Relaxed structures: Fm-3m CaO(100) on Immm Rb2PtS2(001)

5 cells of CaO(100) on 2 of Rb2PtS2(001), with [031] along [010]; the film is strained by −3.9% and −4.2% in the plane and +2.2% along its normal. The learned potential PET-MAD placed the film on the substrate, for up to three pairs of terminations. DFT then relaxed up to 6 Å on each side of the interface, with the rest of the substrate held and the rest of the film rigid, and the same atoms of each slab alone.

The interface (40 Ca, 40 O, 10 Pt, 20 Rb and 20 S atoms), relaxed in r2SCAN+rVV10:
130
Lattice="0 7.2623 0 -7.283 0 0 0 0 56" pbc="T T F"
Rb -5.463 3.635 6.746
Rb -1.821 3.635 6.746
Pt -5.469 0.001 8.409
Pt -1.827 0.001 8.409
S -3.646 1.522 8.408
S -0.005 1.522 8.408
S -3.649 5.741 8.408
S -0.008 5.741 8.408
Rb -5.469 3.631 10.364
Rb -1.827 3.631 10.364
Rb -7.282 7.261 11.443
Rb -3.64 7.261 11.443
S -5.462 2.104 13.343
S -1.821 2.104 13.343
Pt -3.642 3.631 13.343
Pt 0 3.631 13.343
S -5.462 5.158 13.343
S -1.821 5.158 13.343
Rb -3.642 0 15.22
Rb 0 0 15.22
Rb -5.462 3.631 16.361
Rb -1.821 3.631 16.361
Pt -5.462 0 18.238
Pt -1.821 0 18.238
S -3.642 1.527 18.238
S 0 1.527 18.238
S -3.642 5.736 18.238
S 0 5.736 18.238
Rb -5.462 3.631 20.116
Rb -1.821 3.631 20.116
Rb -3.642 0 21.257
Rb 0 0 21.257
S -5.462 2.104 23.134
S -1.821 2.104 23.134
Pt -3.642 3.631 23.134
Pt 0 3.631 23.134
S -5.462 5.158 23.134
S -1.821 5.158 23.134
Rb -3.64 7.244 25.024
Rb -7.282 7.259 25.051
Rb -5.464 3.72 26.126
Rb -1.811 3.715 26.106
S -3.639 1.535 27.833
S -7.262 1.547 27.902
Pt -5.452 0.04 28.105
Pt -1.81 0.049 28.082
S -3.628 5.805 28.219
S -7.28 5.823 28.35
Rb -1.813 3.52 29.495
Rb -5.394 3.572 29.571
Ca -4.923 7.242 31.862
O -4.205 2.19 32.145
Ca -0.547 5.828 32.09
Ca -2.02 1.397 32.214
O -1.284 3.613 32.196
O -5.654 5.046 32.194
O -7.092 0.712 32.283
Ca -3.473 4.373 32.336
O -2.756 6.519 32.285
Ca -6.404 2.859 32.384
Ca -7.101 0.679 34.636
O -2.012 1.448 34.609
Ca -4.201 2.131 34.643
O -3.48 4.331 34.639
Ca -5.662 5.108 34.631
O -0.564 5.785 34.62
Ca -2.752 6.534 34.632
O -6.382 2.895 34.656
Ca -1.288 3.626 34.661
O -4.924 7.251 34.681
O -7.113 0.712 37.08
Ca -2.015 1.438 37.08
O -4.2 2.164 37.08
Ca -6.385 2.891 37.08
O -1.287 3.617 37.08
Ca -3.472 4.343 37.08
O -5.657 5.069 37.08
Ca -0.559 5.795 37.08
O -2.744 6.522 37.08
Ca -4.929 7.248 37.08
Ca -7.113 0.712 39.53
O -2.015 1.438 39.53
Ca -4.2 2.164 39.53
O -6.385 2.891 39.53
Ca -1.287 3.617 39.53
O -3.472 4.343 39.53
Ca -5.657 5.069 39.53
O -0.559 5.795 39.53
Ca -2.744 6.522 39.53
O -4.929 7.248 39.53
O -7.113 0.712 41.98
Ca -2.015 1.438 41.98
O -4.2 2.164 41.98
Ca -6.385 2.891 41.98
O -1.287 3.617 41.98
Ca -3.472 4.343 41.98
O -5.657 5.069 41.98
Ca -0.559 5.795 41.98
O -2.744 6.522 41.98
Ca -4.929 7.248 41.98
Ca -7.113 0.712 44.431
O -2.015 1.438 44.431
Ca -4.2 2.164 44.431
O -6.385 2.891 44.431
Ca -1.287 3.617 44.431
O -3.472 4.343 44.431
Ca -5.657 5.069 44.431
O -0.559 5.795 44.431
Ca -2.744 6.522 44.431
O -4.929 7.248 44.431
O -7.113 0.712 46.854
Ca -2.012 1.439 46.872
O -4.2 2.165 46.854
Ca -6.382 2.891 46.872
O -1.286 3.617 46.854
Ca -3.468 4.344 46.872
O -5.656 5.07 46.854
Ca -0.555 5.796 46.872
O -2.743 6.522 46.854
Ca -4.925 7.249 46.872
Ca -7.112 0.709 49.304
O -2.015 1.436 49.256
Ca -4.199 2.162 49.304
O -6.385 2.888 49.256
Ca -1.285 3.615 49.304
O -3.471 4.341 49.256
Ca -5.655 5.067 49.304
O -0.558 5.793 49.256
Ca -2.742 6.519 49.304
O -4.928 7.246 49.256

The strained slab of Fm-3m CaO(100) alone (40 Ca and 40 O atoms), relaxed in r2SCAN+rVV10:
80
Lattice="0 7.2623 0 -7.283 0 0 0 0 30.24" pbc="T T F"
O -7.109 0.722 6.615
Ca -2.011 1.448 6.585
O -4.196 2.175 6.614
Ca -6.381 2.901 6.586
O -1.283 3.627 6.615
Ca -3.468 4.354 6.586
O -5.653 5.08 6.615
Ca -0.555 5.805 6.587
O -2.74 6.532 6.615
Ca -4.925 7.258 6.585
Ca -7.11 0.723 9.007
O -2.011 1.449 8.995
Ca -4.196 2.175 9.006
O -6.381 2.901 8.995
Ca -1.283 3.627 9.007
O -3.468 4.354 8.995
Ca -5.653 5.08 9.007
O -0.555 5.806 8.995
Ca -2.74 6.532 9.007
O -4.925 7.259 8.995
O -7.109 0.723 11.442
Ca -2.011 1.449 11.442
O -4.196 2.176 11.442
Ca -6.381 2.902 11.442
O -1.283 3.628 11.442
Ca -3.468 4.354 11.442
O -5.653 5.081 11.442
Ca -0.555 5.807 11.442
O -2.74 6.533 11.442
Ca -4.925 7.259 11.442
Ca -7.109 0.723 13.893
O -2.011 1.449 13.893
Ca -4.196 2.176 13.893
O -6.381 2.902 13.893
Ca -1.283 3.628 13.893
O -3.468 4.354 13.893
Ca -5.653 5.081 13.893
O -0.555 5.807 13.893
Ca -2.74 6.533 13.893
O -4.925 7.259 13.893
O -7.109 0.723 16.343
Ca -2.011 1.449 16.343
O -4.196 2.176 16.343
Ca -6.381 2.902 16.343
O -1.283 3.628 16.343
Ca -3.468 4.354 16.343
O -5.653 5.081 16.343
Ca -0.555 5.807 16.343
O -2.74 6.533 16.343
Ca -4.925 7.259 16.343
Ca -7.109 0.723 18.793
O -2.011 1.449 18.793
Ca -4.196 2.176 18.793
O -6.381 2.902 18.793
Ca -1.283 3.628 18.793
O -3.468 4.354 18.793
Ca -5.653 5.081 18.793
O -0.555 5.807 18.793
Ca -2.74 6.533 18.793
O -4.925 7.259 18.793
O -7.109 0.724 21.217
Ca -2.008 1.45 21.234
O -4.196 2.176 21.217
Ca -6.378 2.903 21.234
O -1.282 3.629 21.217
Ca -3.464 4.355 21.234
O -5.652 5.081 21.217
Ca -0.551 5.808 21.234
O -2.739 6.533 21.217
Ca -4.921 7.26 21.234
O -2.011 1.447 23.619
O -6.381 2.9 23.619
O -3.467 4.352 23.619
O -0.554 5.804 23.619
O -4.924 7.257 23.619
Ca -7.108 0.721 23.667
Ca -4.195 2.173 23.667
Ca -1.281 3.626 23.667
Ca -5.651 5.078 23.667
Ca -2.738 6.531 23.667
